Relaxed point defects in CaSc2O4 (Pnma)

Each is one defect in a periodic cell, named by the atoms that it adds and removes. Nearby atoms may have rearranged, and its site needn't be the most stable one. Unless it was free, the lattice is the bulk crystal's, which may come from another functional.

One Sc vacancy (Ca16O64Sc31, charge -3), loosely relaxed in r2SCAN:
111
Lattice="-9.4398 -6.2752 0 9.4398 -6.2752 0 0 -6.2752 11.0948" pbc="T T T"
O 1.155 -10.193 0.268
O -8.285 -7.064 0.268
O 1.161 -7.052 0.261
O 1.161 -3.932 0.261
O 3.969 -10.165 0.836
O -5.469 -7.093 0.836
O 3.967 -7.068 0.832
O 3.967 -3.914 0.832
Sc -0.777 -10.205 1.169
Sc -4.041 -8.626 1.237
Sc 5.398 -8.636 1.236
Sc -0.772 -7.062 1.176
Sc 8.663 -7.058 1.168
Sc -0.771 -3.924 1.176
Sc -4.157 -5.491 1.267
Sc 5.393 -5.492 1.297
Ca -7.12 -8.635 1.678
Ca 2.32 -8.625 1.678
Ca 2.304 -5.493 1.711
O -2.762 -10.198 1.889
O 6.677 -7.063 1.888
O -2.771 -7.04 1.896
O -2.769 -3.944 1.897
Ca 2.024 -11.767 2.075
O -0.288 -11.769 2.32
O -0.234 -8.625 2.374
O -0.224 -5.493 2.381
O -0.234 -2.361 2.374
O 4.419 -5.493 3.111
O -4.844 -8.646 3.165
O 4.596 -8.613 3.165
O -4.955 -5.491 3.172
O 2.085 -9.989 3.535
O -7.354 -7.27 3.534
O 1.962 -7.04 3.618
O 1.963 -3.944 3.617
Ca -2.393 -5.492 3.84
Ca -2 -11.768 3.9
Ca -2.446 -8.62 3.857
Ca 6.994 -8.639 3.858
Sc -5.485 -10.202 4.344
Sc 0.649 -8.743 4.276
Sc -8.789 -8.517 4.275
Sc 3.954 -7.057 4.345
Sc 0.675 -5.49 4.301
Sc 3.936 -10.179 4.359
Sc -5.503 -7.078 4.358
O -0.757 -7.032 4.701
O -0.757 -3.952 4.701
O -0.879 -13.534 4.773
O -0.881 -10.001 4.773
O -3.586 -10.204 5.294
O 5.902 -10.2 5.293
O -3.537 -7.059 5.293
O 5.854 -7.055 5.294
O -5.898 -11.767 5.809
O 3.574 -11.767 5.822
O -5.874 -8.629 5.826
O 3.565 -8.629 5.827
O 0.795 -14.905 6.398
O 0.794 -8.629 6.399
O 0.771 -5.491 6.394
O 0.75 -11.768 6.59
Sc -3.952 -11.767 6.689
Sc 5.49 -11.768 6.713
Sc -3.945 -8.64 6.73
Sc 5.495 -8.62 6.731
Sc -0.603 -13.299 6.758
Sc -0.605 -10.239 6.758
Sc 8.785 -10.18 6.765
Sc -0.654 -7.08 6.766
Ca 2.413 -13.315 7.215
Ca -7.026 -10.192 7.236
Ca 2.412 -10.218 7.215
Ca 2.413 -7.064 7.236
O -1.971 -11.769 7.437
O -1.961 -14.921 7.486
O 7.491 -11.767 7.455
O -1.961 -8.614 7.486
O 4.937 -13.331 7.947
O 4.938 -10.204 7.948
O -4.509 -13.333 7.951
O -4.509 -10.201 7.951
O 0.23 -16.48 8.69
O 0.156 -13.367 8.748
O 0.158 -10.167 8.747
O 0.229 -7.053 8.691
O 2.76 -14.897 9.186
O -6.672 -11.765 9.165
O 2.759 -11.765 9.183
O 2.76 -8.634 9.185
Ca -2.297 -13.338 9.368
Ca -2.297 -10.197 9.367
Ca 7.136 -10.202 9.372
Ca -2.304 -7.056 9.372
Sc 4.065 -13.327 9.849
Sc 4.065 -10.202 9.849
Sc 0.752 -14.912 9.913
Sc -5.382 -13.331 9.853
Sc -8.653 -11.765 9.936
Sc 0.744 -11.767 9.885
Sc -5.383 -10.198 9.853
Sc 0.753 -8.622 9.912
O -3.959 -14.908 10.236
O -3.958 -8.624 10.235
O -3.979 -11.766 10.261
O 5.477 -11.766 10.267
O -1.19 -14.905 10.812
O -1.173 -11.768 10.81
O 8.266 -11.768 10.772
O -1.19 -8.631 10.811

One Sc vacancy (Ca16O64Sc31, charge -2, atomic moments summing to 0.8 μB), relaxed in r2SCAN:
111
Lattice="-9.4398 -6.2752 0 9.4398 -6.2752 0 0 -6.2752 11.0948" pbc="T T T"
O 1.159 -10.182 0.248
O -8.28 -7.077 0.247
O 1.165 -7.053 0.248
O 1.165 -3.931 0.248
O 3.964 -10.168 0.841
O -5.476 -7.089 0.841
O 3.968 -7.066 0.84
O 3.969 -3.916 0.84
Sc -0.771 -10.205 1.166
Sc -4.044 -8.623 1.245
Sc 5.395 -8.636 1.245
Sc -0.77 -7.062 1.177
Sc 8.669 -7.057 1.165
Sc -0.77 -3.925 1.177
Sc -4.157 -5.492 1.273
Sc 5.399 -5.492 1.294
Ca -7.12 -8.635 1.677
Ca 2.32 -8.626 1.678
Ca 2.316 -5.493 1.719
O -2.757 -10.196 1.891
O 6.683 -7.063 1.891
O -2.768 -7.04 1.894
O -2.768 -3.943 1.894
Ca 2.035 -11.768 2.068
O -0.284 -11.768 2.306
O -0.236 -8.624 2.377
O -0.215 -5.493 2.377
O -0.235 -2.362 2.376
O 4.438 -5.492 3.118
O -4.841 -8.644 3.172
O 4.598 -8.615 3.173
O -4.951 -5.491 3.178
O 2.082 -9.992 3.539
O -7.357 -7.268 3.539
O 1.965 -7.043 3.625
O 1.965 -3.942 3.624
Ca -2.402 -5.492 3.838
Ca -2.024 -11.768 3.882
Ca -2.437 -8.619 3.851
Ca 7.002 -8.641 3.85
Sc -5.479 -10.203 4.345
Sc 0.662 -8.741 4.274
Sc -8.777 -8.519 4.273
Sc 3.96 -7.056 4.346
Sc 0.671 -5.492 4.287
Sc 3.929 -10.182 4.357
Sc -5.51 -7.077 4.356
O -0.759 -7.037 4.702
O -0.758 -3.949 4.702
O -0.857 -13.499 4.783
O -0.858 -10.037 4.784
O -3.567 -10.2 5.3
O 5.894 -10.203 5.298
O -3.546 -7.055 5.298
O 5.873 -7.059 5.3
O -5.893 -11.767 5.81
O 3.537 -11.767 5.839
O -5.879 -8.637 5.832
O 3.56 -8.621 5.834
O 0.778 -14.907 6.399
O 0.777 -8.628 6.399
O 0.771 -5.492 6.387
O 0.756 -11.768 6.623
Sc -3.957 -11.767 6.696
Sc 5.481 -11.767 6.721
Sc -3.962 -8.636 6.731
Sc 5.477 -8.623 6.731
Sc -0.704 -13.388 6.76
Sc 8.79 -10.208 6.765
Sc -0.705 -10.149 6.761
Sc -0.65 -7.054 6.765
Ca 2.444 -13.359 7.249
Ca -7.026 -10.204 7.238
Ca 2.413 -7.054 7.238
Ca 2.444 -10.174 7.25
O -1.965 -11.768 7.439
O -1.964 -14.924 7.48
O 7.484 -11.768 7.453
O -1.964 -8.61 7.48
O 4.927 -13.334 7.949
O 4.927 -10.199 7.949
O -4.507 -13.332 7.954
O -4.507 -10.201 7.954
O 0.227 -16.479 8.683
O 0.208 -13.323 8.675
O 0.208 -10.211 8.676
O 0.227 -7.055 8.683
O 2.762 -14.897 9.181
O -6.675 -11.765 9.161
O 2.771 -11.765 9.186
O 2.762 -8.633 9.181
Ca -2.319 -13.326 9.387
Ca -2.318 -10.206 9.388
Ca 7.138 -10.2 9.372
Ca -2.302 -7.058 9.372
Sc 0.754 -14.91 9.897
Sc -5.392 -13.33 9.857
Sc 4.07 -13.328 9.861
Sc -8.657 -11.767 9.927
Sc 0.765 -11.767 9.905
Sc -5.392 -10.197 9.857
Sc 4.07 -10.2 9.86
Sc 0.754 -8.623 9.896
O -3.959 -14.905 10.242
O -3.959 -8.627 10.243
O -3.982 -11.765 10.266
O 5.481 -11.765 10.267
O -1.179 -14.888 10.791
O -1.165 -11.768 10.801
O 8.266 -11.768 10.768
O -1.179 -8.647 10.791

One interstitial O atom (Ca16O65Sc32, charge -2), loosely relaxed in r2SCAN:
113
Lattice="-9.4398 -6.2752 0 9.4398 -6.2752 0 0 -6.2752 11.0948" pbc="T T T"
O 1.122 -7.061 0.248
O 1.217 -10.219 0.258
O -8.257 -7.059 0.267
O -2.826 -7.069 0.333
O 1.218 -3.901 0.256
O 3.968 -10.166 0.846
O -5.479 -7.061 0.829
O 3.946 -7.06 0.844
O 3.969 -3.949 0.847
Sc -0.731 -10.2 1.174
Sc 5.376 -8.657 1.24
Sc -3.931 -8.537 1.217
Sc -0.986 -7.06 1.182
Sc 8.694 -7.059 1.183
Sc -3.922 -5.595 1.22
Sc 5.375 -5.47 1.24
Sc -0.73 -3.919 1.174
Ca 2.392 -11.759 1.689
Ca -7.054 -8.634 1.689
Ca 2.277 -8.615 1.673
Ca 2.275 -5.507 1.672
O -2.734 -10.2 1.896
O 6.691 -7.06 1.912
O -2.732 -3.919 1.899
O -0.198 -11.775 2.405
O -0.217 -8.622 2.381
O -0.211 -5.495 2.379
O -0.194 -2.344 2.403
O -2.794 -7.052 2.552
O -4.98 -8.659 3.12
O -4.984 -5.459 3.118
O 4.538 -8.621 3.157
O 4.538 -5.498 3.157
O 1.961 -10.181 3.627
O -7.457 -7.058 3.636
O 1.968 -7.059 3.622
O 1.962 -3.935 3.626
Ca -2.403 -11.765 3.832
Ca 7.037 -8.626 3.833
Ca -2.39 -8.654 3.953
Ca -2.387 -5.46 3.958
Sc 0.688 -11.767 4.286
Sc -5.478 -10.195 4.346
Sc 3.962 -10.198 4.345
Sc -8.75 -8.624 4.288
Sc 0.66 -8.623 4.283
Sc -5.425 -7.058 4.312
Sc 0.662 -5.494 4.282
Sc 3.969 -7.059 4.36
O -0.748 -13.335 4.692
O -0.731 -10.214 4.714
O -0.725 -7.059 4.741
O -0.73 -3.904 4.714
O -3.56 -10.212 5.287
O 5.879 -10.181 5.287
O -3.563 -7.059 5.35
O 5.9 -7.06 5.276
O -5.889 -11.778 5.808
O 3.551 -11.766 5.793
O -5.889 -8.627 5.792
O 3.55 -8.616 5.809
O 0.766 -14.891 6.381
O 0.766 -11.779 6.381
O 0.771 -8.628 6.379
O 0.771 -5.492 6.379
Sc -3.965 -11.755 6.729
Sc 5.462 -11.772 6.742
Sc -3.977 -8.625 6.741
Sc 5.475 -8.64 6.73
Sc -0.666 -13.337 6.775
Sc -0.641 -10.199 6.801
Sc 8.8 -10.197 6.802
Sc -0.646 -7.061 6.806
Ca 2.419 -13.335 7.221
Ca -7.013 -10.197 7.244
Ca 2.426 -10.197 7.243
Ca 2.42 -7.059 7.253
O -1.956 -14.922 7.436
O -1.956 -11.75 7.435
O 7.483 -11.763 7.455
O -1.957 -8.633 7.456
O -4.495 -13.335 7.929
O -4.569 -10.183 7.907
O 4.867 -10.213 7.905
O 4.919 -13.336 7.952
O 0.269 -16.49 8.663
O 0.181 -13.336 8.684
O 0.264 -10.181 8.666
O 0.221 -7.059 8.693
O 2.753 -14.88 9.149
O 2.749 -11.794 9.147
O -6.681 -11.79 9.166
O 2.756 -8.607 9.164
Ca -2.289 -13.336 9.356
Ca -2.325 -10.181 9.402
Ca 7.113 -10.213 9.403
Ca -2.305 -7.059 9.41
Sc -5.318 -13.338 9.845
Sc 4.045 -13.335 9.849
Sc 0.759 -14.9 9.906
Sc -8.656 -11.77 9.913
Sc 0.758 -11.772 9.907
Sc -5.415 -10.193 9.868
Sc 4.018 -10.207 9.867
Sc 0.782 -8.624 9.912
O -4.038 -15.045 10.146
O -4.033 -11.633 10.15
O 5.477 -11.786 10.243
O -3.961 -8.61 10.243
O -1.092 -15.057 10.768
O 8.288 -11.787 10.819
O -1.095 -11.617 10.771
O -1.152 -8.608 10.819

One interstitial Ca atom (Ca17O64Sc32, charge +2), loosely relaxed in r2SCAN:
113
Lattice="-9.4398 -6.2752 0 9.4398 -6.2752 0 0 -6.2752 11.0948" pbc="T T T"
O -8.293 -7.097 0.246
O 1.146 -3.882 0.25
O 1.2 -10.203 0.279
O 1.2 -7.05 0.279
O 3.982 -10.205 0.848
O 3.983 -7.051 0.849
O -5.457 -7.037 0.819
O 3.984 -3.945 0.818
Sc -0.726 -10.204 1.225
Sc 5.402 -8.63 1.24
Sc -0.727 -7.053 1.224
Sc 8.684 -7.059 1.2
Sc -0.756 -3.922 1.201
Sc -3.994 -8.628 1.272
Sc -4.04 -5.481 1.278
Sc 5.4 -5.5 1.277
Ca 2.331 -11.757 1.701
Ca 2.332 -8.628 1.722
Ca 2.332 -5.5 1.702
O -2.741 -10.194 1.935
O -2.742 -7.063 1.934
O 6.694 -7.062 1.928
O -2.745 -3.921 1.928
Ca -7.208 -8.627 2.303
O -0.172 -11.795 2.413
O -0.17 -8.628 2.412
O -0.172 -5.462 2.412
O -0.185 -2.352 2.44
O -4.98 -8.628 3.149
O 4.517 -8.628 3.132
O -4.929 -5.51 3.148
O 4.512 -5.471 3.148
O 1.975 -10.203 3.642
O 1.975 -7.051 3.642
O 1.961 -13.334 3.806
Ca 7.011 -8.629 3.828
O 1.962 -3.921 3.805
Ca -2.381 -11.77 3.855
Ca -2.383 -8.629 3.871
Ca -2.381 -5.487 3.853
Sc 0.68 -11.75 4.331
Sc 0.692 -8.626 4.311
Sc 0.681 -5.502 4.331
Sc -5.431 -10.212 4.424
Sc 3.972 -10.195 4.353
Sc 3.973 -7.061 4.353
Sc -5.431 -7.046 4.424
Sc -8.897 -8.627 4.463
O -0.746 -10.193 4.692
O -0.746 -7.062 4.691
O -0.771 -13.331 4.754
O -0.771 -3.924 4.752
O -3.512 -10.189 5.303
O 5.905 -10.202 5.251
O -3.512 -7.068 5.302
O 5.905 -7.057 5.251
O -5.856 -11.766 5.819
O 3.582 -11.765 5.819
O 3.57 -8.628 5.789
O -5.846 -8.628 5.858
O 0.753 -11.761 6.405
O 0.73 -8.626 6.406
O 0.754 -5.491 6.405
O 0.759 -14.901 6.471
Sc -3.923 -11.755 6.706
Sc 5.516 -11.779 6.706
Sc 5.537 -8.63 6.667
Sc -0.663 -13.319 6.84
Sc -0.701 -10.204 6.76
Sc 8.777 -10.211 6.836
Sc -3.953 -8.628 6.785
Sc -0.701 -7.05 6.759
Ca 2.427 -13.322 7.24
Ca -7.013 -10.207 7.239
Ca 2.398 -10.189 7.194
Ca 2.398 -7.063 7.192
O -1.944 -14.903 7.486
O -1.96 -11.773 7.464
O 7.479 -11.756 7.463
O -1.95 -8.626 7.499
O -4.445 -13.34 7.882
O 4.992 -10.193 7.88
O 4.941 -13.314 7.968
O -4.498 -10.219 7.968
O 0.191 -16.47 8.743
O 0.192 -13.332 8.745
O 0.124 -10.269 8.676
O 0.123 -6.982 8.675
O 2.685 -8.625 8.953
O 2.759 -14.903 9.186
O -6.652 -11.77 9.179
O 2.788 -11.759 9.182
Ca -2.194 -13.347 9.425
Ca -2.351 -10.225 9.384
Ca 7.247 -10.182 9.425
Ca -2.351 -7.028 9.383
Sc -5.18 -13.176 9.684
Sc 4.262 -10.356 9.684
Sc 0.458 -8.625 9.692
Sc 0.776 -14.901 9.94
Sc 4.035 -13.373 9.868
Sc -8.664 -11.756 9.928
Sc 0.775 -11.769 9.929
Sc -5.405 -10.161 9.867
O -4.009 -14.904 10.248
O -3.989 -8.629 10.247
O 5.532 -11.789 10.253
O -3.908 -11.744 10.254
O -1.233 -8.627 10.813
O -1.155 -14.903 10.867
O -1.142 -11.771 10.862
O 8.298 -11.759 10.861
Ca 2.718 -8.629 11.033

One interstitial Sc atom (Ca16O64Sc33, charge +3), loosely relaxed in r2SCAN:
113
Lattice="-9.4398 -6.2752 0 9.4398 -6.2752 0 0 -6.2752 11.0948" pbc="T T T"
Sc -2.621 -7.06 0.035
O 1.119 -10.184 0.245
O -8.311 -7.058 0.234
O 1.119 -3.934 0.244
O 1.278 -7.059 0.284
O 3.911 -10.192 0.825
O 3.91 -3.926 0.823
O -5.496 -7.059 0.875
O 4.008 -7.059 0.855
Sc -0.785 -10.21 1.19
Sc 5.42 -8.594 1.236
Sc 8.653 -7.061 1.161
Sc 5.419 -5.524 1.237
Sc -0.785 -3.91 1.191
Sc -4.282 -8.778 1.429
Sc -0.359 -7.059 1.426
Sc -4.283 -5.342 1.43
Ca 2.176 -11.785 1.667
Ca 2.381 -8.669 1.724
Ca -7.264 -8.609 1.666
Ca 2.381 -5.45 1.724
O -2.792 -10.179 1.922
O 6.68 -7.059 1.922
O -2.792 -3.94 1.922
O -2.719 -7.059 1.95
O -0.201 -11.764 2.358
O -0.149 -8.713 2.441
O -0.148 -5.406 2.441
O -0.2 -2.356 2.358
O 4.491 -8.657 3.125
O 4.491 -5.46 3.126
O -4.94 -8.609 3.25
O -4.94 -5.508 3.252
O 1.968 -10.211 3.632
O -7.487 -7.059 3.619
O 1.944 -7.061 3.579
O 1.969 -3.909 3.632
Ca -2.419 -11.76 3.871
Ca -2.404 -8.63 3.907
Ca 7.021 -8.634 3.871
Ca -2.403 -5.49 3.908
Sc 0.669 -11.751 4.267
Sc -8.771 -8.643 4.265
Sc 0.706 -8.64 4.345
Sc 3.95 -7.059 4.307
Sc 0.707 -5.48 4.344
Sc -5.51 -10.2 4.398
Sc 3.929 -10.189 4.398
Sc -5.531 -7.059 4.454
O -0.748 -13.335 4.638
O -0.754 -10.193 4.696
O -0.733 -7.061 4.686
O -0.752 -3.928 4.697
O 5.838 -7.059 5.236
O -3.576 -10.191 5.288
O 5.864 -10.202 5.288
O -3.553 -7.059 5.326
O -5.929 -11.77 5.794
O 3.51 -8.622 5.795
O 3.544 -11.759 5.867
O -5.896 -8.633 5.868
O 0.782 -14.91 6.35
O 0.781 -11.76 6.351
O 0.747 -8.626 6.414
O 0.748 -5.493 6.413
Sc -0.522 -13.336 6.647
Sc -4.01 -11.749 6.662
Sc 5.429 -8.642 6.661
Sc 5.477 -11.767 6.761
Sc -0.682 -10.189 6.766
Sc 8.759 -10.208 6.768
Sc -3.963 -8.626 6.761
Sc -0.691 -7.061 6.788
Ca -7.063 -10.194 7.239
Ca 2.377 -10.198 7.238
Ca 2.386 -7.059 7.238
O -1.96 -14.9 7.28
Ca 2.443 -13.333 7.284
O -1.961 -11.77 7.279
O 7.472 -11.756 7.469
O -1.968 -8.639 7.469
O -4.472 -13.334 7.947
O 4.926 -13.334 7.981
O -4.475 -10.237 7.984
O 4.967 -10.155 7.984
O 0.151 -16.431 8.705
O 0.198 -13.334 8.668
O 0.15 -10.237 8.705
O 0.179 -7.059 8.692
Ca -2.275 -13.334 8.754
O 2.756 -14.915 9.187
O -6.681 -11.764 9.194
O 2.756 -11.75 9.186
O 2.759 -8.629 9.194
Ca -2.322 -10.191 9.391
Ca 7.119 -10.203 9.392
Ca -2.327 -7.059 9.377
Sc -5.403 -10.175 9.819
Sc 4.038 -10.217 9.817
Sc 0.767 -14.899 9.9
Sc -5.443 -13.334 9.852
Sc 4.053 -13.331 9.875
Sc -8.722 -11.754 9.882
Sc 0.768 -11.769 9.899
Sc 0.718 -8.637 9.882
O -3.872 -14.801 10.345
O -3.873 -11.869 10.346
O 5.461 -11.744 10.255
O -3.981 -8.649 10.253
O 8.231 -11.748 10.827
O -1.209 -8.648 10.827
O -1.172 -14.765 10.884
O -1.172 -11.905 10.882

One interstitial Sc atom (Ca16O64Sc33, charge +2, atomic moments summing to 0.9 μB), relaxed in r2SCAN:
113
Lattice="-9.4398 -6.2752 0 9.4398 -6.2752 0 0 -6.2752 11.0948" pbc="T T T"
Sc -2.625 -7.06 0.02
O 1.134 -10.191 0.245
O -8.295 -7.059 0.242
O 1.134 -3.928 0.244
O 1.261 -7.059 0.263
O 3.902 -10.183 0.842
O 3.901 -3.935 0.842
O -5.478 -7.058 0.859
O 3.992 -7.059 0.857
Sc -0.776 -10.206 1.185
Sc 5.404 -8.596 1.245
Sc 8.662 -7.061 1.161
Sc 5.403 -5.522 1.247
Sc -0.777 -3.916 1.184
Sc -4.255 -8.768 1.42
Sc -0.468 -7.06 1.378
Sc -4.256 -5.351 1.422
Ca 2.198 -11.777 1.679
Ca 2.343 -8.651 1.725
Ca -7.241 -8.618 1.677
Ca 2.343 -5.469 1.725
O -2.785 -10.189 1.926
O 6.68 -7.06 1.919
O -2.785 -3.929 1.926
O -2.76 -7.059 1.999
O -0.2 -11.766 2.364
O -0.151 -8.712 2.436
O -0.151 -5.408 2.437
O -0.2 -2.354 2.364
O 4.49 -8.649 3.136
O 4.489 -5.468 3.137
O -4.961 -8.616 3.245
O -4.962 -5.5 3.245
O 1.962 -10.21 3.641
O -7.488 -7.061 3.622
O 1.953 -7.06 3.613
O 1.962 -3.911 3.64
Ca -2.42 -11.758 3.859
Ca -2.407 -8.625 3.894
Ca 7.02 -8.637 3.859
Ca -2.407 -5.494 3.894
Sc 0.665 -11.754 4.267
Sc -8.776 -8.643 4.266
Sc 0.693 -8.633 4.332
Sc 3.95 -7.058 4.32
Sc 0.694 -5.488 4.332
Sc -5.514 -10.204 4.395
Sc 3.925 -10.187 4.395
Sc -5.528 -7.058 4.444
O -0.753 -13.336 4.635
O -0.757 -10.195 4.7
O -0.744 -7.061 4.696
O -0.757 -3.927 4.7
O 5.847 -7.059 5.24
O -3.575 -10.19 5.285
O 5.864 -10.202 5.285
O -3.557 -7.059 5.324
O -5.922 -11.769 5.808
O 3.518 -8.623 5.808
O 3.543 -11.758 5.865
O -5.896 -8.633 5.865
O 0.786 -14.91 6.352
O 0.785 -11.76 6.352
O 0.75 -8.627 6.409
O 0.75 -5.493 6.41
Sc -0.528 -13.337 6.646
Sc -4.002 -11.747 6.663
Sc 5.439 -8.645 6.663
Sc 5.475 -11.766 6.76
Sc -0.673 -10.188 6.77
Sc 8.767 -10.208 6.771
Sc -3.965 -8.626 6.761
Sc -0.683 -7.061 6.793
O -1.954 -14.903 7.282
Ca 2.444 -13.333 7.283
O -1.955 -11.767 7.281
Ca -7.053 -10.194 7.257
Ca 2.386 -10.198 7.257
Ca 2.388 -7.059 7.252
O 7.473 -11.76 7.463
O -1.967 -8.636 7.463
O -4.459 -13.334 7.948
O 4.923 -13.334 7.976
O -4.476 -10.232 7.978
O 4.965 -10.161 7.978
O 0.168 -16.441 8.698
Ca -2.284 -13.333 8.747
O 0.19 -13.334 8.66
O 0.168 -10.227 8.697
O 0.187 -7.059 8.694
O 2.756 -14.913 9.186
O -6.679 -11.767 9.187
O 2.757 -11.753 9.185
O 2.761 -8.624 9.187
Ca -2.316 -10.182 9.388
Ca 7.124 -10.21 9.389
Ca -2.328 -7.058 9.381
Sc -5.396 -13.332 9.848
Sc -5.387 -10.187 9.833
Sc 4.053 -10.203 9.832
Sc 0.767 -14.897 9.901
Sc 4.044 -13.332 9.872
Sc -8.707 -11.756 9.886
Sc 0.767 -11.771 9.901
Sc 0.733 -8.636 9.886
O -3.895 -14.878 10.341
O -3.895 -11.79 10.342
O 5.465 -11.758 10.264
O -3.975 -8.635 10.263
O 8.24 -11.756 10.825
O -1.201 -8.639 10.825
O -1.17 -14.818 10.852
O -1.169 -11.852 10.852

O in place of one Ca atom (Ca15O65Sc32, charge -2), loosely relaxed in r2SCAN:
112
Lattice="-9.4398 -6.2752 0 9.4398 -6.2752 0 0 -6.2752 11.0948" pbc="T T T"
O 1.109 -10.141 0.173
O 1.168 -7.067 0.224
O 1.169 -3.929 0.237
O 1.112 -0.859 0.196
O 4.03 -10.145 0.784
O -5.426 -7.136 0.793
O 3.96 -7.074 0.818
O 3.961 -3.934 0.815
Sc -0.737 -10.227 1.174
Sc -4.041 -8.646 1.202
Sc 5.409 -8.643 1.212
Sc -0.765 -7.069 1.15
Sc 8.692 -7.068 1.175
Sc 5.366 -5.505 1.237
Sc -0.76 -3.931 1.164
Sc -4.234 -5.508 1.278
Ca 2.311 -8.792 1.604
Ca -7.139 -8.411 1.698
Ca 2.294 -5.49 1.68
O -2.766 -10.209 1.882
O -2.746 -7.089 1.873
O 6.672 -7.074 1.887
O -2.751 -3.928 1.893
O -0.395 -11.786 2.444
O -0.159 -8.648 2.359
O -0.202 -5.505 2.38
O -0.199 -2.362 2.386
O 2.196 -10.624 3.102
O 4.516 -8.651 3.149
O -4.908 -8.64 3.149
O 4.488 -5.505 3.138
O -4.695 -5.548 3.26
O 1.951 -3.943 3.644
O 1.937 -7.067 3.662
Ca -2.391 -11.776 3.819
Ca -2.503 -8.647 3.826
Ca 7.025 -8.633 3.827
O -7.479 -7.17 3.789
Ca -2.406 -5.509 3.797
Sc 0.718 -11.809 4.172
Sc 4.032 -10.247 4.334
Sc -8.794 -8.651 4.314
Sc 0.511 -8.516 4.296
Sc 0.668 -5.474 4.294
Sc -5.494 -10.211 4.351
O 1.937 -10.027 4.446
Sc -5.472 -7.075 4.366
Sc 3.946 -7.086 4.357
O -0.762 -13.365 4.685
O -0.819 -10.156 4.674
O -0.815 -7.021 4.713
O -0.77 -3.944 4.701
O -3.568 -10.215 5.267
O 5.915 -10.2 5.288
O -3.537 -7.107 5.311
O 5.898 -7.066 5.267
O -5.89 -11.778 5.81
O 3.593 -11.805 5.82
O -5.878 -8.66 5.828
O 3.619 -8.592 5.858
O 0.734 -11.792 6.337
O 0.752 -14.932 6.397
O 0.722 -8.599 6.392
O 0.751 -5.495 6.374
Sc -3.96 -11.777 6.707
Sc 5.493 -11.789 6.73
Sc -0.663 -10.218 6.745
Sc -3.963 -8.648 6.737
Sc 5.493 -8.636 6.737
Sc -0.663 -13.331 6.759
Sc 8.769 -10.204 6.804
Sc -0.675 -7.057 6.827
Ca 2.402 -10.204 7.135
Ca 2.398 -13.347 7.203
Ca -7.033 -10.216 7.245
Ca 2.401 -7.066 7.231
O -1.964 -11.776 7.43
O -1.949 -14.91 7.47
O 7.473 -11.772 7.476
O -1.961 -8.643 7.469
O 4.931 -13.347 7.941
O -4.49 -10.223 7.944
O 4.931 -10.219 7.932
O -4.468 -13.333 7.952
O 0.215 -16.511 8.677
O 0.201 -13.326 8.662
O 0.192 -10.218 8.662
O 0.205 -7.047 8.691
O 2.754 -14.915 9.148
O -6.668 -11.78 9.145
O 2.759 -11.779 9.137
O 2.755 -8.636 9.134
Ca -2.323 -13.338 9.38
Ca -2.307 -10.217 9.377
Ca 7.137 -10.217 9.395
Ca -2.303 -7.065 9.406
Sc -5.381 -13.344 9.833
Sc 4.043 -13.349 9.832
Sc -5.373 -10.212 9.833
Sc 4.032 -10.206 9.82
Sc 0.735 -14.918 9.867
Sc 0.764 -11.77 9.883
Sc 0.75 -8.641 9.882
Sc -8.613 -11.778 9.993
O -3.96 -14.941 10.21
O 5.472 -11.779 10.239
O -3.95 -8.617 10.214
O -3.974 -11.781 10.251
O -1.198 -14.897 10.802
O -1.157 -11.778 10.799
O 8.278 -11.778 10.833
O -1.197 -8.66 10.809
